Relaxed surfaces of Na2Pd2Sb (C2/c)

Miller indices refer to the conventional cell with roughly a = 10.1 Å, b = 5.8 Å, c = 8.2 Å, beta = 104.0°. A slab's termination, or an adsorbate's site, needn't be the most stable one. Unless it was free, the lattice is the bulk crystal's, which may come from another functional.

A (110) slab (12 Na, 12 Pd and 6 Sb atoms), relaxed in r2SCAN:
30
Lattice="5.631 0 0 -1.5004 7.9297 0 0 0 29.4372" pbc="T T F"
Na 3.538 5.812 7.594
Pd 0.847 0.424 8.541
Na 3.559 1.658 8.694
Sb 0.712 6.274 9.138
Pd 2.176 4.229 9.733
Pd -0.764 4.226 9.76
Sb 0.711 2.195 10.386
Na 3.513 6.841 10.905
Pd 2.177 0.113 11.088
Na 3.481 2.783 12.14
Na 0.626 5.141 12.332
Pd 1.96 7.794 13.417
Na 0.605 1.07 13.61
Sb 3.392 5.736 14.12
Pd 1.914 3.686 14.733
Pd 4.863 3.679 14.704
Sb 3.385 1.629 15.318
Na 0.541 6.294 15.827
Pd 3.316 7.5 16.02
Na 0.519 2.224 17.105
Na 3.296 4.581 17.297
Pd -1.031 7.252 18.349
Na 3.263 0.524 18.532
Sb 0.434 5.17 19.051
Pd 1.91 3.139 19.678
Pd 4.6 3.136 19.704
Sb 0.433 1.091 20.299
Na 3.218 5.707 20.743
Pd 0.298 6.941 20.897
Na 3.238 1.553 21.843

A (11-1) slab (12 Na, 12 Pd and 6 Sb atoms), relaxed in r2SCAN:
30
Lattice="5.631 0 0 1.1455 8.8673 0 0 0 26.9521" pbc="T T F"
Na 3.281 2.31 7.442
Sb 3.306 5.826 7.377
Pd 3.382 8.237 8.182
Na 6.141 7.199 8.361
Pd 1.851 4.436 9.008
Pd 4.81 4.436 8.959
Na 0.605 1.604 9.669
Pd 3.485 0.621 10.092
Sb 3.382 3.131 10.663
Na 3.263 6.638 10.667
Na 6.141 4.554 11.816
Sb 6.028 8.116 11.866
Pd 4.807 1.775 12.423
Na 2.04 0.644 12.938
Pd 1.882 6.712 13.46
Pd 4.555 6.718 13.492
Na 3.252 3.919 14.014
Pd 0.484 2.787 14.529
Na 4.782 0.009 15.136
Sb 6.041 5.314 15.086
Sb 1.91 1.432 16.289
Na 3.174 6.792 16.286
Pd 1.806 3.941 16.86
Na 4.687 2.959 17.283
Pd 3.441 0.126 17.944
Pd 0.481 0.127 17.993
Na 5.927 6.231 18.592
Pd 3.055 5.192 18.77
Na 2.011 2.253 19.51
Sb 3.132 7.604 19.576

A (100) slab (12 Na, 12 Pd and 6 Sb atoms), relaxed in r2SCAN:
30
Lattice="5.7981 0 0 0 8.0704 0 0 0 27.037" pbc="T T F"
Na 5.039 0.874 7.375
Na 0.76 4.909 7.375
Pd 3.578 3.702 7.611
Pd 2.22 7.737 7.611
Sb 2.134 1.941 8.798
Sb 3.664 5.976 8.798
Pd 3.697 0.234 10.027
Pd 2.101 4.269 10.027
Na 5.025 3.082 10.194
Na 0.773 7.117 10.194
Na 2.153 1.956 12.114
Na 3.645 5.991 12.114
Pd 5.025 0.767 12.296
Pd 0.773 4.803 12.296
Sb 5.083 3.064 13.518
Sb 0.716 7.1 13.518
Pd 0.773 1.326 14.741
Pd 5.025 5.362 14.741
Na 3.645 0.138 14.923
Na 2.153 4.173 14.923
Na 5.025 3.047 16.843
Na 0.773 7.082 16.843
Pd 2.101 1.86 17.01
Pd 3.697 5.895 17.01
Sb 3.664 0.153 18.239
Sb 2.134 4.188 18.239
Pd 3.578 2.427 19.426
Pd 2.22 6.462 19.426
Na 0.76 1.22 19.662
Na 5.039 5.255 19.662
